Relaxed structures from a DFT study of an adlayer of atomic O on Ni/Si-terminated NiSi(010) (axes b < a < c)

They can include metastable forms and reference structures, such as a clean host or a free molecule. Learned potentials proposed many of the starting structures, and made any amorphous part.

A slab (Ni40O14Si40), relaxed in rev-vdW-DF2 with the first 32 atoms held:
94
Lattice="11.2008 0 0 -5.6004 10.3126 0 0 0 22.5" pbc="T T F"
Ni 1.742 0.04 6
Ni 7.342 0.04 6
Si -0.473 0.931 6
Si 5.128 0.931 6
Ni 1.058 2.618 6
Ni 6.659 2.618 6
Si 3.273 3.509 6
Si 8.873 3.509 6
Ni 1.742 5.196 6
Ni 7.343 5.196 6
Si -0.473 6.087 6
Si 5.128 6.087 6
Ni 1.058 7.774 6
Ni 6.659 7.774 6
Si -2.328 8.666 6
Si 3.273 8.666 6
Si 2.328 1.647 7.682
Si 7.928 1.647 7.682
Ni -1.058 2.538 7.682
Ni 4.542 2.538 7.682
Si 0.473 4.225 7.682
Si 6.073 4.225 7.682
Ni -1.742 5.117 7.682
Ni 3.858 5.117 7.682
Si -3.273 6.803 7.682
Si 2.328 6.803 7.682
Ni -1.058 7.695 7.682
Ni 4.542 7.695 7.682
Si 0.473 9.382 7.682
Si 6.073 9.382 7.682
Ni -1.742 10.273 7.682
Ni 3.858 10.273 7.682
Ni 7.363 0.045 9.342
Si 5.155 0.929 9.335
Ni 6.645 2.628 9.343
Si 5.151 6.087 9.345
Ni 1.032 7.758 9.332
Ni 6.649 7.778 9.347
Si 3.25 8.664 9.337
Ni 1.751 0.048 9.356
Si -0.498 0.972 9.367
Ni 1.039 2.625 9.351
Si 3.276 3.521 9.358
Si 8.875 3.507 9.382
Ni 1.746 5.184 9.365
Ni 7.376 5.195 9.367
Si -0.488 6.08 9.378
Si -2.331 8.67 9.354
Si 2.431 1.68 10.927
Si 0.453 9.349 10.942
Si 5.939 9.415 10.887
Si 7.932 1.658 10.995
Ni 4.525 2.514 11.015
Si 0.39 4.21 10.969
Si 6.022 4.246 10.964
Ni 3.93 5.114 11.017
Si -3.195 6.844 10.95
Si 2.344 6.812 10.962
Ni -1.092 7.684 11.049
Ni 4.47 7.673 10.997
Ni -1.654 10.244 10.993
Ni 3.859 10.265 11.021
Ni -1.171 2.518 11.102
Ni -1.686 5.101 11.104
Ni 1.814 0.013 12.254
Ni 7.33 0.021 12.422
Ni 0.956 2.529 12.362
Ni 1.875 5.088 12.351
Ni 7.4 5.266 12.41
Ni 6.602 7.881 12.366
Ni 6.537 2.55 12.456
Ni 1.097 7.87 12.529
Si 5.163 0.576 13.035
Si 3.276 8.357 13.033
Si 10.124 0.579 13.217
Si 3.865 3.133 13.22
Si 4.603 5.833 13.196
Si -1.8 8.381 13.229
Si 9.234 3.206 13.282
Si -0.865 5.753 13.268
O 0.51 0.91 13.374
O 2.273 3.43 13.402
O 0.699 6.205 13.406
O 6.138 6.356 13.385
O -3.334 8.895 13.427
O 7.675 3.669 13.48
O 3.601 6.945 13.885
O -0.789 9.495 13.918
O 4.383 1.739 13.959
O 4.592 4.391 13.997
O -1.73 6.932 14.029
O 4.09 9.473 13.958
O 9.329 1.753 14.053
O -1.026 4.314 14.058

A slab (Ni40O16Si40), relaxed in rev-vdW-DF2 with the first 32 atoms held:
96
Lattice="11.2008 0 0 -5.6004 10.3126 0 0 0 22.5" pbc="T T F"
Ni 1.742 0.04 6
Ni 7.342 0.04 6
Si -0.473 0.931 6
Si 5.128 0.931 6
Ni 1.058 2.618 6
Ni 6.659 2.618 6
Si 3.273 3.509 6
Si 8.873 3.509 6
Ni 1.742 5.196 6
Ni 7.343 5.196 6
Si -0.473 6.087 6
Si 5.128 6.087 6
Ni 1.058 7.774 6
Ni 6.659 7.774 6
Si -2.328 8.666 6
Si 3.273 8.666 6
Si 2.328 1.647 7.682
Si 7.928 1.647 7.682
Ni -1.058 2.538 7.682
Ni 4.542 2.538 7.682
Si 0.473 4.225 7.682
Si 6.073 4.225 7.682
Ni -1.742 5.117 7.682
Ni 3.858 5.117 7.682
Si -3.273 6.803 7.682
Si 2.328 6.803 7.682
Ni -1.058 7.695 7.682
Ni 4.542 7.695 7.682
Si 0.473 9.382 7.682
Si 6.073 9.382 7.682
Ni -1.742 10.273 7.682
Ni 3.858 10.273 7.682
Ni 1.034 2.616 9.339
Ni 6.634 2.616 9.338
Ni 1.033 7.772 9.338
Ni 6.634 7.772 9.339
Ni 1.767 0.039 9.36
Ni 7.368 0.039 9.36
Si -0.471 0.938 9.354
Si 5.129 0.938 9.354
Si 3.268 3.506 9.363
Si 8.867 3.506 9.363
Ni 1.767 5.195 9.36
Ni 7.368 5.195 9.36
Si -0.471 6.095 9.354
Si 5.129 6.095 9.354
Si -2.333 8.662 9.363
Si 3.267 8.662 9.363
Si 0.395 4.23 10.92
Si 5.996 4.231 10.921
Si 0.396 9.387 10.921
Si 5.994 9.387 10.92
Si 2.369 1.681 10.961
Si 7.967 1.683 10.963
Ni -1.133 2.504 11.047
Ni 4.469 2.504 11.047
Ni -1.672 5.095 11.026
Ni 3.929 5.095 11.025
Si -3.232 6.838 10.962
Si 2.367 6.838 10.962
Ni -1.132 7.66 11.047
Ni 4.468 7.66 11.048
Ni -1.671 10.251 11.026
Ni 3.928 10.251 11.025
Ni 1.871 5.133 12.31
Ni 7.472 5.135 12.313
Ni -3.73 10.29 12.31
Ni 1.873 10.291 12.312
Ni 0.925 2.643 12.408
Ni 6.524 2.647 12.411
Ni 0.924 7.801 12.41
Ni 6.525 7.802 12.409
Si 4.713 0.42 13.245
Si 10.312 0.419 13.243
Si -0.888 5.575 13.243
Si 4.713 5.576 13.245
Si 3.711 2.991 13.267
Si 9.31 2.992 13.268
Si -1.889 8.148 13.267
Si 3.709 8.148 13.268
O 0.628 0.995 13.376
O 6.231 0.995 13.378
O 2.207 3.591 13.448
O 0.629 6.151 13.376
O 6.23 6.152 13.378
O -3.393 8.748 13.449
O 7.806 3.592 13.452
O 2.205 8.747 13.451
O 3.762 1.523 14.023
O 9.361 1.523 14.023
O -0.907 4.101 13.997
O 4.694 4.102 13.996
O -1.838 6.679 14.022
O 3.761 6.679 14.023
O -0.906 9.258 13.996
O 4.694 9.258 13.996

A slab (Ni40O16Si40), relaxed in rev-vdW-DF2 with the first 32 atoms held:
96
Lattice="11.2008 0 0 -5.6004 10.3126 0 0 0 22.5" pbc="T T F"
Ni 1.742 0.04 6
Ni 7.342 0.04 6
Si -0.473 0.931 6
Si 5.128 0.931 6
Ni 1.058 2.618 6
Ni 6.659 2.618 6
Si 3.273 3.509 6
Si 8.873 3.509 6
Ni 1.742 5.196 6
Ni 7.343 5.196 6
Si -0.473 6.087 6
Si 5.128 6.087 6
Ni 1.058 7.774 6
Ni 6.659 7.774 6
Si -2.328 8.666 6
Si 3.273 8.666 6
Si 2.328 1.647 7.682
Si 7.928 1.647 7.682
Ni -1.058 2.538 7.682
Ni 4.542 2.538 7.682
Si 0.473 4.225 7.682
Si 6.073 4.225 7.682
Ni -1.742 5.117 7.682
Ni 3.858 5.117 7.682
Si -3.273 6.803 7.682
Si 2.328 6.803 7.682
Ni -1.058 7.695 7.682
Ni 4.542 7.695 7.682
Si 0.473 9.382 7.682
Si 6.073 9.382 7.682
Ni -1.742 10.273 7.682
Ni 3.858 10.273 7.682
Si -0.441 0.864 9.333
Ni 1.056 2.603 9.317
Si 3.251 3.502 9.344
Si 8.856 3.517 9.259
Ni 1.747 5.214 9.34
Ni 7.37 5.203 9.334
Si 5.148 6.101 9.327
Ni 1.767 0.018 9.371
Ni 7.337 0.065 9.389
Si 5.116 0.95 9.382
Ni 6.683 2.624 9.415
Si -0.517 6.116 9.384
Ni 1.017 7.787 9.351
Ni 6.64 7.775 9.37
Si -2.347 8.632 9.393
Si 3.272 8.703 9.377
Ni -0.96 2.483 10.78
Si 0.408 4.267 10.898
Ni 3.906 5.109 10.947
Si 2.39 6.861 10.921
Si 0.344 9.382 10.948
Si 2.376 1.682 10.966
Ni 4.481 2.549 11.04
Si 6.034 4.268 10.971
Si 5.991 9.397 10.985
Ni -1.74 5.094 11.054
Si -3.356 6.726 11.082
Ni -1.218 7.643 11.125
Ni 4.49 7.661 11.054
Ni -1.729 10.246 11.069
Ni 3.903 10.291 11.069
Si 7.915 1.778 11.177
O 8.867 3.014 12.061
Ni 1.848 5.204 12.293
Ni 1.867 10.254 12.331
Ni 1.792 0.065 12.425
Ni 0.981 2.7 12.391
Ni 0.932 7.76 12.362
Ni 6.455 7.707 12.506
Ni 6.306 2.821 12.691
Ni 7.136 5.218 12.686
Si 4.939 5.724 13.025
Si 3.728 3.135 13.23
Si 4.649 0.501 13.259
Si 10.143 0.563 13.321
Si -0.926 5.673 13.258
Si -1.988 8.237 13.306
Si 3.784 8.241 13.273
O 6.199 1.01 13.36
O 0.469 1.139 13.35
O 2.215 3.708 13.443
O 0.613 6.165 13.426
O 2.217 8.654 13.449
O -3.531 8.751 13.503
Si 8.921 3.156 13.76
O 4.704 4.294 13.904
O 3.764 1.676 14.024
O 7.467 3.785 14.036
O -1.068 4.21 14.034
O 4.142 6.801 14.011
O -1.864 6.772 14.066
O -1.047 9.37 14.055
O 4.616 9.413 14.08
O 9.257 1.64 14.237

A slab (Ni40O16Si40), relaxed in rev-vdW-DF2 with the first 32 atoms held:
96
Lattice="11.2008 0 0 -5.6004 10.3126 0 0 0 22.5" pbc="T T F"
Ni 1.742 0.04 6
Ni 7.342 0.04 6
Si -0.473 0.931 6
Si 5.128 0.931 6
Ni 1.058 2.618 6
Ni 6.659 2.618 6
Si 3.273 3.509 6
Si 8.873 3.509 6
Ni 1.742 5.196 6
Ni 7.343 5.196 6
Si -0.473 6.087 6
Si 5.128 6.087 6
Ni 1.058 7.774 6
Ni 6.659 7.774 6
Si -2.328 8.666 6
Si 3.273 8.666 6
Si 2.328 1.647 7.682
Si 7.928 1.647 7.682
Ni -1.058 2.538 7.682
Ni 4.542 2.538 7.682
Si 0.473 4.225 7.682
Si 6.073 4.225 7.682
Ni -1.742 5.117 7.682
Ni 3.858 5.117 7.682
Si -3.273 6.803 7.682
Si 2.328 6.803 7.682
Ni -1.058 7.695 7.682
Ni 4.542 7.695 7.682
Si 0.473 9.382 7.682
Si 6.073 9.382 7.682
Ni -1.742 10.273 7.682
Ni 3.858 10.273 7.682
Si -0.473 0.874 9.334
Si 5.158 0.963 9.327
Ni 1.058 2.619 9.315
Si 8.848 3.528 9.266
Ni 1.776 5.206 9.342
Si -2.381 8.646 9.34
Ni 1.726 0.026 9.372
Ni 7.365 0.066 9.35
Ni 6.695 2.631 9.423
Si 3.293 3.529 9.362
Ni 7.348 5.197 9.37
Si -0.468 6.095 9.358
Si 5.117 6.069 9.386
Ni 1.045 7.773 9.367
Ni 6.609 7.758 9.371
Si 3.273 8.673 9.381
Ni -0.964 2.502 10.76
Si 2.401 1.697 10.915
Si 0.424 4.272 10.927
Si 0.389 9.404 10.904
Si 5.914 9.396 10.946
Ni -1.711 10.263 10.937
Ni -1.717 5.12 11.006
Si -3.286 6.816 11.027
Si 2.357 6.802 11
Ni -1.163 7.692 11.005
Ni 4.505 2.513 11.052
Si 6.06 4.216 11.057
Ni 3.948 5.078 11.086
Ni 4.445 7.647 11.101
Ni 3.817 10.273 11.084
Si 7.868 1.705 11.214
O 8.897 2.853 12.072
Ni 1.793 0.049 12.283
Ni 0.979 2.608 12.34
Ni 1.857 5.12 12.392
Ni 0.87 7.781 12.397
Ni 7.223 0.028 12.519
Ni 7.438 5.196 12.532
Ni 6.519 7.876 12.48
Ni 6.332 2.535 12.705
Si 4.975 0.532 13.024
Si -1.008 5.595 13.234
Si -1.866 8.28 13.204
Si 10.161 0.464 13.33
O 0.479 1.048 13.328
Si 3.756 3.045 13.267
Si 4.675 5.659 13.29
Si 3.609 8.198 13.302
O 0.54 6.102 13.37
O -3.361 8.89 13.435
O 2.209 3.509 13.481
O 6.181 6.263 13.487
O 2.091 8.769 13.512
Si 8.902 3.031 13.765
O -0.822 9.388 13.858
O 4.056 1.568 13.97
O 7.398 3.539 13.99
O -1.864 6.809 13.977
O -1.167 4.17 14.075
O 4.634 4.197 14.057
O 3.673 6.728 14.051
O 4.595 9.287 14.059
O 9.301 1.534 14.276

A slab (Ni40O16Si40), relaxed in rev-vdW-DF2 with the first 32 atoms held:
96
Lattice="11.2008 0 0 -5.6004 10.3126 0 0 0 22.5" pbc="T T F"
Ni 1.742 0.04 6
Ni 7.342 0.04 6
Si -0.473 0.931 6
Si 5.128 0.931 6
Ni 1.058 2.618 6
Ni 6.659 2.618 6
Si 3.273 3.509 6
Si 8.873 3.509 6
Ni 1.742 5.196 6
Ni 7.343 5.196 6
Si -0.473 6.087 6
Si 5.128 6.087 6
Ni 1.058 7.774 6
Ni 6.659 7.774 6
Si -2.328 8.666 6
Si 3.273 8.666 6
Si 2.328 1.647 7.682
Si 7.928 1.647 7.682
Ni -1.058 2.538 7.682
Ni 4.542 2.538 7.682
Si 0.473 4.225 7.682
Si 6.073 4.225 7.682
Ni -1.742 5.117 7.682
Ni 3.858 5.117 7.682
Si -3.273 6.803 7.682
Si 2.328 6.803 7.682
Ni -1.058 7.695 7.682
Ni 4.542 7.695 7.682
Si 0.473 9.382 7.682
Si 6.073 9.382 7.682
Ni -1.742 10.273 7.682
Ni 3.858 10.273 7.682
Ni 1.779 0.035 9.344
Si -0.412 0.885 9.273
Ni 1.079 2.621 9.316
Si 8.848 3.522 9.258
Ni 7.317 0.074 9.387
Si 5.087 0.986 9.39
Ni 6.665 2.642 9.399
Si 3.291 3.5 9.399
Ni 1.776 5.197 9.36
Ni 7.35 5.193 9.361
Si -0.468 6.098 9.356
Si 5.121 6.061 9.378
Ni 1.022 7.777 9.361
Ni 6.627 7.754 9.361
Si -2.341 8.655 9.37
Si 3.228 8.674 9.354
Ni -0.944 2.476 10.747
Si 0.43 4.25 10.937
Si 0.329 9.396 10.919
Si 5.976 9.408 10.903
Ni 3.89 10.299 10.938
Si 2.312 1.64 11.015
Si 6.034 4.228 11.045
Ni -1.703 5.117 10.995
Si -3.292 6.794 11.015
Si 2.364 6.829 10.988
Ni 4.462 7.67 11.019
Si 7.887 1.8 11.141
Ni 4.445 2.519 11.147
Ni 3.927 5.09 11.083
Ni -1.171 7.674 11.071
Ni -1.748 10.267 11.081
O 8.9 2.91 12.037
Ni 1.856 10.286 12.244
Ni 1.852 5.149 12.387
Ni 0.933 7.848 12.433
Ni 6.474 7.837 12.429
Ni 1.596 0.073 12.499
Ni 0.888 2.51 12.463
Ni 7.446 5.17 12.525
Ni 6.33 2.814 12.77
Si 10.543 0.54 13.049
Si -0.941 5.641 13.19
Si -1.966 8.226 13.248
Si 3.744 8.266 13.23
Si 4.697 0.474 13.277
Si 3.648 3.028 13.339
Si 4.65 5.644 13.302
O 6.235 0.993 13.393
O 0.581 6.195 13.386
O 2.231 8.839 13.444
O 2.093 3.527 13.496
O 6.177 6.21 13.468
O -3.464 8.838 13.48
Si 9.071 3.038 13.726
O 4.777 9.39 13.879
O -0.995 4.185 13.98
O -1.914 6.736 13.973
O 3.75 6.818 14.035
O -0.955 9.295 14
O 3.761 1.56 14.105
O 9.738 1.586 14.088
O 7.593 3.527 14.092
O 4.539 4.198 14.108

A slab (Ni40O20Si40), relaxed in rev-vdW-DF2 with the first 32 atoms held:
100
Lattice="11.2008 0 0 -5.6004 10.3126 0 0 0 22.5" pbc="T T F"
Ni 1.742 0.04 6
Ni 7.342 0.04 6
Si -0.473 0.931 6
Si 5.128 0.931 6
Ni 1.058 2.618 6
Ni 6.659 2.618 6
Si 3.273 3.509 6
Si 8.873 3.509 6
Ni 1.742 5.196 6
Ni 7.343 5.196 6
Si -0.473 6.087 6
Si 5.128 6.087 6
Ni 1.058 7.774 6
Ni 6.659 7.774 6
Si -2.328 8.666 6
Si 3.273 8.666 6
Si 2.328 1.647 7.682
Si 7.928 1.647 7.682
Ni -1.058 2.538 7.682
Ni 4.542 2.538 7.682
Si 0.473 4.225 7.682
Si 6.073 4.225 7.682
Ni -1.742 5.117 7.682
Ni 3.858 5.117 7.682
Si -3.273 6.803 7.682
Si 2.328 6.803 7.682
Ni -1.058 7.695 7.682
Ni 4.542 7.695 7.682
Si 0.473 9.382 7.682
Si 6.073 9.382 7.682
Ni -1.742 10.273 7.682
Ni 3.858 10.273 7.682
Ni 1.764 0.031 9.335
Si 5.139 0.879 9.35
Ni 1.768 5.234 9.34
Si -0.458 6.138 9.33
Si 5.144 6.098 9.329
Ni 1.024 7.821 9.29
Ni 6.642 7.802 9.278
Ni 7.328 0.021 9.367
Si 10.697 0.911 9.42
Ni 1.074 2.599 9.359
Ni 6.665 2.61 9.386
Si 3.293 3.495 9.391
Si 8.872 3.489 9.375
Ni 7.333 5.194 9.41
Si -2.255 8.667 9.449
Si 3.342 8.726 9.42
Si 0.476 4.254 10.949
Ni -1.711 5.096 10.87
Ni 3.749 5.201 10.884
Si -3.31 6.91 10.918
Si 2.397 1.63 11.018
Si 7.997 1.558 11.012
Ni 4.636 2.287 11.001
Ni -1.063 2.467 10.976
Si 2.248 7.014 10.998
Ni 4.58 7.667 11.016
Si -5.093 9.417 11.011
Si 5.989 4.209 11.106
Si 0.507 9.339 11.117
Ni -1.691 10.22 11.103
Ni 3.947 10.195 11.147
Ni -1.121 7.742 11.373
O 4.598 3.942 12.23
Ni 1.783 5.317 12.384
Ni 7.455 5.255 12.387
Ni 1 2.571 12.491
O -1.506 6.09 12.537
O 4.007 6.508 12.505
Ni 6.708 7.901 12.504
Ni 1.715 0.185 12.625
Ni 6.872 2.57 12.589
Ni 7.317 0.08 12.686
O -0.873 3.22 12.76
Ni 1.197 7.949 12.786
Si 5.157 1.044 13.101
O 4.114 10.13 13.3
O 2.281 3.668 13.518
Si -1.677 8.719 13.518
O -3.291 8.951 13.584
Si 3.866 3.654 13.745
O 7.855 3.727 13.672
O 6.412 6.343 13.687
O 0.875 6.256 13.783
Si 4.813 6.325 13.94
O 0.735 1.115 14.032
Si -0.729 6.143 14.007
O -0.889 10.063 14.029
O 4.562 2.234 14.137
Si -1.787 3.498 14.089
O 1.996 9.027 14.213
Si 10.433 0.826 14.526
Si 3.582 9.039 14.548
O 4.352 4.917 14.649
O -1.291 7.554 14.619
O -1.205 4.831 14.848
O 4.268 7.595 14.803
O 9.609 2.157 14.988
O 4.337 10.018 15.648

A slab (Ni40O20Si40), relaxed in rev-vdW-DF2 with the first 32 atoms held:
100
Lattice="11.2008 0 0 -5.6004 10.3126 0 0 0 22.5" pbc="T T F"
Ni 1.742 0.04 6
Ni 7.342 0.04 6
Si -0.473 0.931 6
Si 5.128 0.931 6
Ni 1.058 2.618 6
Ni 6.659 2.618 6
Si 3.273 3.509 6
Si 8.873 3.509 6
Ni 1.742 5.196 6
Ni 7.343 5.196 6
Si -0.473 6.087 6
Si 5.128 6.087 6
Ni 1.058 7.774 6
Ni 6.659 7.774 6
Si -2.328 8.666 6
Si 3.273 8.666 6
Si 2.328 1.647 7.682
Si 7.928 1.647 7.682
Ni -1.058 2.538 7.682
Ni 4.542 2.538 7.682
Si 0.473 4.225 7.682
Si 6.073 4.225 7.682
Ni -1.742 5.117 7.682
Ni 3.858 5.117 7.682
Si -3.273 6.803 7.682
Si 2.328 6.803 7.682
Ni -1.058 7.695 7.682
Ni 4.542 7.695 7.682
Si 0.473 9.382 7.682
Si 6.073 9.382 7.682
Ni -1.742 10.273 7.682
Ni 3.858 10.273 7.682
Si -0.39 0.928 9.308
Ni 6.603 2.641 9.316
Si 3.202 3.495 9.316
Si 8.802 3.55 9.274
Si -0.491 6.125 9.3
Si 5.153 6.179 9.284
Ni 1.009 7.797 9.283
Ni 6.708 7.797 9.306
Ni 7.366 0.026 9.394
Si 5.158 0.824 9.357
Ni 1.085 2.638 9.378
Si 3.359 8.656 9.438
Ni -3.81 10.305 9.442
Ni 1.65 5.199 9.509
Ni 7.227 5.217 9.503
Si -2.198 8.675 9.464
Ni -1.078 2.579 10.746
Ni 3.876 5.15 10.714
Ni 4.468 2.369 10.754
Ni -1.832 5.121 10.812
Si 8.013 1.758 10.86
Si 2.295 6.951 10.881
Ni 3.991 10.238 10.919
Si -3.255 6.917 11.016
Si 6.023 9.251 11.026
Si 2.359 1.596 11.079
Si 0.595 9.277 11.146
Ni -1.015 7.651 11.211
Ni -1.544 10.201 11.229
Si 6.358 3.818 11.344
Si 0.315 4.356 11.482
Ni 4.34 7.785 11.583
Ni 7.714 0.002 12.335
O 4.978 3.464 12.328
Ni 2.16 5.307 12.346
O -0.538 5.677 12.356
Ni -3.716 10.149 12.436
Ni 7.585 5.258 12.485
O 4.264 5.975 12.5
O 9.556 0.791 12.7
O -0.167 3.187 12.727
Ni 6.679 7.829 12.651
Ni 1.718 7.938 12.818
Ni 7.553 2.6 12.911
Ni 1.589 2.081 13.133
Si 4.998 0.675 13.305
O 6.589 1.106 13.429
O 2.53 3.677 13.375
Si -1.599 8.413 13.438
O -3.179 8.737 13.638
Si 4.079 3.364 13.741
O 8.579 3.961 13.662
O 6.559 6.243 13.834
O 0.767 0.599 13.884
Si 3.673 8.393 13.873
Si -0.147 6.015 13.989
Si 4.983 5.961 14.008
O 1.408 6.444 13.955
Si 10.363 0.689 14.107
Si -1.148 3.465 14.1
O 4.237 1.832 14.23
O -0.727 9.602 14.172
O -1.25 7.116 14.394
O 4.692 4.505 14.712
O 4.19 7.14 14.814
O 4.152 9.66 14.814
O 10.044 2.072 14.942
O -0.376 4.667 14.879

A slab (Ni40O20Si40), relaxed in rev-vdW-DF2 with the first 32 atoms held:
100
Lattice="11.2008 0 0 -5.6004 10.3126 0 0 0 22.5" pbc="T T F"
Ni 1.742 0.04 6
Ni 7.342 0.04 6
Si -0.473 0.931 6
Si 5.128 0.931 6
Ni 1.058 2.618 6
Ni 6.659 2.618 6
Si 3.273 3.509 6
Si 8.873 3.509 6
Ni 1.742 5.196 6
Ni 7.343 5.196 6
Si -0.473 6.087 6
Si 5.128 6.087 6
Ni 1.058 7.774 6
Ni 6.659 7.774 6
Si -2.328 8.666 6
Si 3.273 8.666 6
Si 2.328 1.647 7.682
Si 7.928 1.647 7.682
Ni -1.058 2.538 7.682
Ni 4.542 2.538 7.682
Si 0.473 4.225 7.682
Si 6.073 4.225 7.682
Ni -1.742 5.117 7.682
Ni 3.858 5.117 7.682
Si -3.273 6.803 7.682
Si 2.328 6.803 7.682
Ni -1.058 7.695 7.682
Ni 4.542 7.695 7.682
Si 0.473 9.382 7.682
Si 6.073 9.382 7.682
Ni -1.742 10.273 7.682
Ni 3.858 10.273 7.682
Si -0.39 0.915 9.317
Ni 6.625 2.647 9.326
Si 8.824 3.542 9.29
Ni 7.303 5.252 9.339
Si -0.5 6.108 9.304
Si 5.149 6.161 9.302
Ni 0.989 7.796 9.276
Ni 6.692 7.809 9.28
Si 5.165 0.835 9.372
Ni 1.145 2.619 9.401
Si 3.306 3.527 9.413
Ni -3.818 10.285 9.421
Ni 1.764 10.308 9.377
Ni 1.648 5.204 9.514
Si 3.352 8.616 9.458
Si -2.22 8.658 9.452
Si 8.057 1.708 10.806
Ni -1.021 2.529 10.769
Ni -1.933 5.168 10.807
Ni 3.865 5.226 10.818
Si 2.546 1.566 10.943
Ni 4.676 2.309 10.947
Ni 3.954 10.213 10.931
Si -3.362 6.933 11.028
Si 2.174 6.995 10.953
Si 5.941 4.29 11.08
Si 6.004 9.216 11.051
Ni -1.081 7.666 11.212
Si 0.59 9.267 11.175
Ni -1.57 10.157 11.261
Si 0.219 4.47 11.441
Ni 4.218 7.804 11.661
O -0.674 5.824 12.275
Ni 7.649 0.055 12.398
Ni 1.119 2.301 12.38
Ni 6.906 2.679 12.386
Ni 2.042 5.315 12.38
Ni 1.778 0.029 12.477
O 4.921 3.499 12.544
Ni 7.382 5.282 12.474
O -0.553 3.351 12.634
O 4.048 6.023 12.626
O 9.485 0.811 12.677
Ni 6.558 7.773 12.664
Ni 1.66 7.975 12.923
Si 4.938 0.723 13.404
O 2.304 3.612 13.363
Si -1.772 8.518 13.385
O 6.529 1.114 13.517
O 8.141 3.773 13.52
O -3.354 8.858 13.573
O 0.722 0.929 13.79
Si 3.83 3.352 13.815
O 6.375 6.176 13.889
Si 3.676 8.446 13.925
Si -1.56 3.488 14.017
Si -0.397 6.066 13.953
O 1.174 6.449 13.982
Si 10.331 0.798 14.072
Si 4.793 5.938 14.128
O -0.85 9.615 14.192
O 4.064 1.813 14.284
O -1.499 7.185 14.308
O 4.363 4.522 14.829
O -0.825 4.732 14.776
O 4.266 9.714 14.79
O 9.833 2.129 14.889
O 4.094 7.194 14.915

A slab (Ni40O20Si40), relaxed in rev-vdW-DF2 with the first 32 atoms held:
100
Lattice="11.2008 0 0 -5.6004 10.3126 0 0 0 22.5" pbc="T T F"
Ni 1.742 0.04 6
Ni 7.342 0.04 6
Si -0.473 0.931 6
Si 5.128 0.931 6
Ni 1.058 2.618 6
Ni 6.659 2.618 6
Si 3.273 3.509 6
Si 8.873 3.509 6
Ni 1.742 5.196 6
Ni 7.343 5.196 6
Si -0.473 6.087 6
Si 5.128 6.087 6
Ni 1.058 7.774 6
Ni 6.659 7.774 6
Si -2.328 8.666 6
Si 3.273 8.666 6
Si 2.328 1.647 7.682
Si 7.928 1.647 7.682
Ni -1.058 2.538 7.682
Ni 4.542 2.538 7.682
Si 0.473 4.225 7.682
Si 6.073 4.225 7.682
Ni -1.742 5.117 7.682
Ni 3.858 5.117 7.682
Si -3.273 6.803 7.682
Si 2.328 6.803 7.682
Ni -1.058 7.695 7.682
Ni 4.542 7.695 7.682
Si 0.473 9.382 7.682
Si 6.073 9.382 7.682
Ni -1.742 10.273 7.682
Ni 3.858 10.273 7.682
Ni 7.332 5.248 9.239
Ni 6.661 2.601 9.34
Si 8.828 3.505 9.303
Si -0.507 6.127 9.313
Si 5.125 6.163 9.323
Ni 1.015 7.795 9.284
Ni 6.659 7.806 9.273
Si -0.429 0.864 9.359
Si 5.165 0.856 9.39
Ni 1.108 2.615 9.379
Si 3.256 3.531 9.359
Ni -3.832 10.287 9.44
Ni 1.795 10.306 9.366
Ni 1.65 5.219 9.499
Si 3.351 8.627 9.502
Si -2.224 8.656 9.474
Ni -1.029 2.445 10.781
Ni 3.898 5.126 10.85
Ni -2.03 5.208 10.774
Si 2.555 1.585 10.906
Si 8.039 1.655 10.947
Ni 4.643 2.453 10.902
Si 6.082 4.34 10.882
Si 2.159 6.946 11.009
Si 5.972 9.208 11.035
Si -3.423 6.989 11.05
Si 0.584 9.353 11.1
Ni 3.95 10.238 11.147
Ni -1.519 10.19 11.227
Ni -1.101 7.674 11.302
Si 0.09 4.525 11.353
Ni 4.309 7.669 11.543
Ni 1.243 2.715 12.232
O -0.821 5.813 12.265
Ni -3.683 10.204 12.269
Ni 6.68 2.727 12.368
Ni 1.966 5.161 12.388
Ni 7.566 0.134 12.541
O -0.79 3.41 12.472
Ni 7.316 5.31 12.452
O 4.722 3.318 12.636
O 3.943 5.957 12.639
Ni 6.557 7.817 12.745
Ni 1.092 7.909 12.728
O 0.713 1.125 13.166
Si 10.354 0.681 13.336
Si 4.774 0.672 13.532
O 6.319 1.179 13.54
O 7.914 3.765 13.527
Si -1.799 8.413 13.502
O 2.21 3.623 13.606
O -3.353 8.89 13.659
Si -1.765 3.373 13.841
Si 3.839 8.438 13.821
O 2.303 8.961 13.771
O 6.306 6.176 13.856
O 1.038 6.266 13.932
Si 3.752 3.266 13.961
Si -0.527 5.903 13.979
Si 4.734 5.885 14.126
O 9.589 1.816 14.275
O -0.853 9.519 14.266
O 4.808 9.655 14.3
O -1.586 7.053 14.409
O 3.88 1.711 14.46
O -0.989 4.519 14.719
O 4.361 4.485 14.89
O 4.065 7.192 14.859
